Relaxed structures from a DFT study of Ni(NO) adsorbed on Al/Ni-terminated NiAl(110)

They can include metastable forms and reference structures, such as a clean host or a free molecule. Learned potentials proposed many of the starting structures, and made any amorphous part.

A slab (Al32NNi33O), relaxed in rev-vdW-DF2 with the first 32 atoms held:
67
Lattice="9.9787 0 0 -3.3262 9.408 0 0 0 25" pbc="T T F"
Ni 0 0 6
Al 2.495 0 6
Ni 4.989 0 6
Al 7.484 0 6
Al -0.832 2.352 6
Ni 1.663 2.352 6
Al 4.158 2.352 6
Ni 6.652 2.352 6
Ni -1.663 4.704 6
Al 0.832 4.704 6
Ni 3.326 4.704 6
Al 5.821 4.704 6
Al -2.495 7.056 6
Ni 0 7.056 6
Al 2.495 7.056 6
Ni 4.989 7.056 6
Al 0.832 1.176 8.037
Ni 3.326 1.176 8.037
Al 5.821 1.176 8.037
Ni 8.316 1.176 8.037
Ni 0 3.528 8.037
Al 2.495 3.528 8.037
Ni 4.989 3.528 8.037
Al 7.484 3.528 8.037
Al -0.832 5.88 8.037
Ni 1.663 5.88 8.037
Al 4.158 5.88 8.037
Ni 6.653 5.88 8.037
Ni -1.663 8.232 8.037
Al 0.832 8.232 8.037
Ni 3.326 8.232 8.037
Al 5.821 8.232 8.037
Ni 1.671 2.354 10.027
Ni -1.664 4.712 10.027
Ni 3.33 4.697 10.034
Al 2.48 7.035 10.03
Ni -0.008 7.057 10.034
Ni 4.984 7.068 10.043
Ni 1.676 9.406 10.042
Al 2.497 0.002 10.058
Al 7.491 0.009 10.067
Al 4.164 2.347 10.058
Ni 6.65 2.344 10.05
Al -0.826 2.36 10.053
Al 0.831 4.703 10.056
Al 5.822 4.706 10.058
Al 7.477 7.06 10.058
Ni 6.645 9.403 10.051
Ni 3.332 1.179 11.979
Ni 8.347 1.222 12.001
Ni 0.008 3.539 11.981
Ni 4.993 3.525 11.982
Ni 1.659 5.873 11.977
Ni 6.654 5.884 11.979
Ni -1.665 8.234 11.981
Ni 3.292 8.185 11.955
Al 0.845 1.185 12.159
Al 5.82 1.173 12.221
Al 2.498 3.529 12.167
Al 7.488 3.542 12.161
Al -0.831 5.883 12.167
Al 4.163 5.878 12.169
Al 0.829 8.236 12.169
Al 5.822 8.228 12.222
Ni 4.088 9.269 13.83
N 7.853 0.337 15.348
O 8.305 0.76 16.335

A slab (Al32NNi33O), relaxed in rev-vdW-DF2 with the first 32 atoms held:
67
Lattice="9.9787 0 0 -3.3262 9.408 0 0 0 25" pbc="T T F"
Ni 0 0 6
Al 2.495 0 6
Ni 4.989 0 6
Al 7.484 0 6
Al -0.832 2.352 6
Ni 1.663 2.352 6
Al 4.158 2.352 6
Ni 6.652 2.352 6
Ni -1.663 4.704 6
Al 0.832 4.704 6
Ni 3.326 4.704 6
Al 5.821 4.704 6
Al -2.495 7.056 6
Ni 0 7.056 6
Al 2.495 7.056 6
Ni 4.989 7.056 6
Al 0.832 1.176 8.037
Ni 3.326 1.176 8.037
Al 5.821 1.176 8.037
Ni 8.316 1.176 8.037
Ni 0 3.528 8.037
Al 2.495 3.528 8.037
Ni 4.989 3.528 8.037
Al 7.484 3.528 8.037
Al -0.832 5.88 8.037
Ni 1.663 5.88 8.037
Al 4.158 5.88 8.037
Ni 6.653 5.88 8.037
Ni -1.663 8.232 8.037
Al 0.832 8.232 8.037
Ni 3.326 8.232 8.037
Al 5.821 8.232 8.037
Ni 6.66 2.354 10.027
Ni -1.659 4.697 10.034
Ni 3.326 4.712 10.027
Al 7.469 7.035 10.029
Ni -0.006 7.068 10.043
Ni 4.981 7.057 10.034
Ni -3.313 9.406 10.043
Al 2.502 0.01 10.068
Al 7.486 0.002 10.058
Al -0.825 2.347 10.058
Ni 1.661 2.344 10.051
Al 4.163 2.36 10.053
Al 0.833 4.707 10.058
Al 5.82 4.703 10.056
Al 2.488 7.06 10.058
Ni 1.656 9.403 10.051
Ni 3.359 1.222 12.001
Ni 8.32 1.179 11.979
Ni 0.003 3.526 11.981
Ni 4.997 3.539 11.981
Ni 1.664 5.886 11.979
Ni 6.648 5.873 11.977
Ni -1.697 8.184 11.954
Ni 3.323 8.234 11.981
Al 0.83 1.174 12.222
Al 5.834 1.185 12.16
Al 2.499 3.543 12.16
Al 7.487 3.529 12.167
Al -0.827 5.879 12.169
Al 4.158 5.883 12.167
Al 0.83 8.23 12.222
Al 5.818 8.236 12.169
Ni -0.924 9.283 13.83
N 2.776 0.417 15.343
O 3.129 0.938 16.323

A slab (Al32NNi33O), relaxed in rev-vdW-DF2 with the first 32 atoms held:
67
Lattice="9.9787 0 0 -3.3262 9.408 0 0 0 25" pbc="T T F"
Ni 0 0 6
Al 2.495 0 6
Ni 4.989 0 6
Al 7.484 0 6
Al -0.832 2.352 6
Ni 1.663 2.352 6
Al 4.158 2.352 6
Ni 6.652 2.352 6
Ni -1.663 4.704 6
Al 0.832 4.704 6
Ni 3.326 4.704 6
Al 5.821 4.704 6
Al -2.495 7.056 6
Ni 0 7.056 6
Al 2.495 7.056 6
Ni 4.989 7.056 6
Al 0.832 1.176 8.037
Ni 3.326 1.176 8.037
Al 5.821 1.176 8.037
Ni 8.316 1.176 8.037
Ni 0 3.528 8.037
Al 2.495 3.528 8.037
Ni 4.989 3.528 8.037
Al 7.484 3.528 8.037
Al -0.832 5.88 8.037
Ni 1.663 5.88 8.037
Al 4.158 5.88 8.037
Ni 6.653 5.88 8.037
Ni -1.663 8.232 8.037
Al 0.832 8.232 8.037
Ni 3.326 8.232 8.037
Al 5.821 8.232 8.037
Ni 4.997 0.002 10.027
Ni 6.656 2.345 10.034
Ni 1.663 2.36 10.027
Ni 3.318 4.705 10.034
Al 5.806 4.683 10.03
Ni 8.309 4.716 10.043
Ni 5.002 7.054 10.043
Al 2.5 0.008 10.053
Al -0.831 2.355 10.058
Al 4.157 2.351 10.056
Al 0.825 4.708 10.058
Al -2.488 7.066 10.067
Ni -0.007 7.051 10.051
Al 2.497 7.058 10.058
Al 4.164 9.403 10.058
Ni 6.65 9.4 10.051
Ni 3.334 1.187 11.981
Ni 8.319 1.174 11.981
Ni 0.001 3.534 11.979
Ni 4.984 3.521 11.977
Ni 6.619 5.833 11.955
Ni 1.66 5.882 11.981
Ni 3.331 8.235 11.979
Ni -1.631 8.277 12.001
Al 0.835 1.191 12.16
Al 5.823 1.177 12.167
Al 2.495 3.531 12.167
Al 7.489 3.527 12.169
Al -0.833 5.878 12.222
Al 4.155 5.884 12.169
Al 0.844 8.241 12.16
Al 5.819 8.23 12.222
Ni 7.393 6.93 13.83
N -2.214 7.466 15.346
O -1.863 7.978 16.331

A slab (Al32NNi33O), relaxed in rev-vdW-DF2 with the first 32 atoms held:
67
Lattice="9.9787 0 0 -3.3262 9.408 0 0 0 25" pbc="T T F"
Ni 0 0 6
Al 2.495 0 6
Ni 4.989 0 6
Al 7.484 0 6
Al -0.832 2.352 6
Ni 1.663 2.352 6
Al 4.158 2.352 6
Ni 6.652 2.352 6
Ni -1.663 4.704 6
Al 0.832 4.704 6
Ni 3.326 4.704 6
Al 5.821 4.704 6
Al -2.495 7.056 6
Ni 0 7.056 6
Al 2.495 7.056 6
Ni 4.989 7.056 6
Al 0.832 1.176 8.037
Ni 3.326 1.176 8.037
Al 5.821 1.176 8.037
Ni 8.316 1.176 8.037
Ni 0 3.528 8.037
Al 2.495 3.528 8.037
Ni 4.989 3.528 8.037
Al 7.484 3.528 8.037
Al -0.832 5.88 8.037
Ni 1.663 5.88 8.037
Al 4.158 5.88 8.037
Ni 6.653 5.88 8.037
Ni -1.663 8.232 8.037
Al 0.832 8.232 8.037
Ni 3.326 8.232 8.037
Al 5.821 8.232 8.037
Ni 5 0.005 10.049
Ni 9.977 0.002 10.024
Ni 1.67 2.349 10.035
Ni 6.665 2.343 10.04
Al -0.817 2.363 10.042
Ni 3.324 4.706 10.025
Ni 8.315 4.692 10.048
Ni 0.006 7.052 10.031
Ni 4.995 7.05 10.035
Al 4.152 9.391 10.042
Al 4.166 2.354 10.06
Al 0.834 4.7 10.071
Al 5.822 4.696 10.061
Al -2.487 7.053 10.053
Al 2.499 7.055 10.071
Al -0.826 9.402 10.053
Ni 8.396 1.12 11.931
Ni 3.325 1.165 11.974
Ni 0.006 3.507 11.996
Ni 4.98 3.534 11.979
Ni 1.67 5.875 11.992
Ni 6.662 5.885 11.974
Ni -1.644 8.218 11.974
Ni 3.348 8.233 11.996
Al 0.852 1.154 12.17
Al 5.809 1.173 12.195
Al 2.498 3.526 12.165
Al 7.483 3.542 12.194
Al -0.817 5.873 12.166
Al 4.161 5.878 12.165
Al 0.843 8.221 12.167
Al 5.848 8.22 12.169
Ni 7.471 1.778 13.899
N 6.841 2.226 15.363
O 6.218 2.667 16.242

A slab (Al32NNi33O), relaxed in rev-vdW-DF2 with the first 32 atoms held:
67
Lattice="9.9787 0 0 -3.3262 9.408 0 0 0 25" pbc="T T F"
Ni 0 0 6
Al 2.495 0 6
Ni 4.989 0 6
Al 7.484 0 6
Al -0.832 2.352 6
Ni 1.663 2.352 6
Al 4.158 2.352 6
Ni 6.652 2.352 6
Ni -1.663 4.704 6
Al 0.832 4.704 6
Ni 3.326 4.704 6
Al 5.821 4.704 6
Al -2.495 7.056 6
Ni 0 7.056 6
Al 2.495 7.056 6
Ni 4.989 7.056 6
Al 0.832 1.176 8.037
Ni 3.326 1.176 8.037
Al 5.821 1.176 8.037
Ni 8.316 1.176 8.037
Ni 0 3.528 8.037
Al 2.495 3.528 8.037
Ni 4.989 3.528 8.037
Al 7.484 3.528 8.037
Al -0.832 5.88 8.037
Ni 1.663 5.88 8.037
Al 4.158 5.88 8.037
Ni 6.653 5.88 8.037
Ni -1.663 8.232 8.037
Al 0.832 8.232 8.037
Ni 3.326 8.232 8.037
Al 5.821 8.232 8.037
Al 2.495 0.001 10.048
Al 4.177 2.343 10.042
Ni 1.681 2.36 10.009
Ni -1.662 4.724 10.009
Al 0.831 4.703 10.034
Ni 3.336 4.688 10.024
Al 5.821 4.705 10.048
Al 2.467 7.018 10.003
Ni -0.019 7.06 10.024
Ni 4.972 7.069 10.043
Al 7.469 7.072 10.042
Ni 1.681 9.396 10.043
Ni 9.953 0.013 10.081
Ni 6.673 2.332 10.081
Al -0.826 2.361 10.094
Al 7.492 0.012 10.186
Ni 3.359 1.179 11.964
Ni 5.006 3.5 11.971
Ni 0.059 3.612 11.989
Ni 1.632 5.837 11.969
Ni 6.643 5.913 11.963
Ni 3.163 8.001 11.994
Ni -1.696 8.239 11.971
Al 0.947 1.204 12.125
Al 7.471 3.647 12.125
Al 5.812 1.132 12.17
Al 2.525 3.526 12.177
Al 4.163 5.824 12.185
Al -0.844 5.908 12.177
Al 0.777 8.218 12.185
Al 5.782 8.21 12.171
Ni 8.564 1.529 12.36
Ni 4.131 9.372 13.583
N 8.409 1.316 14.209
O 8.763 1.825 15.228
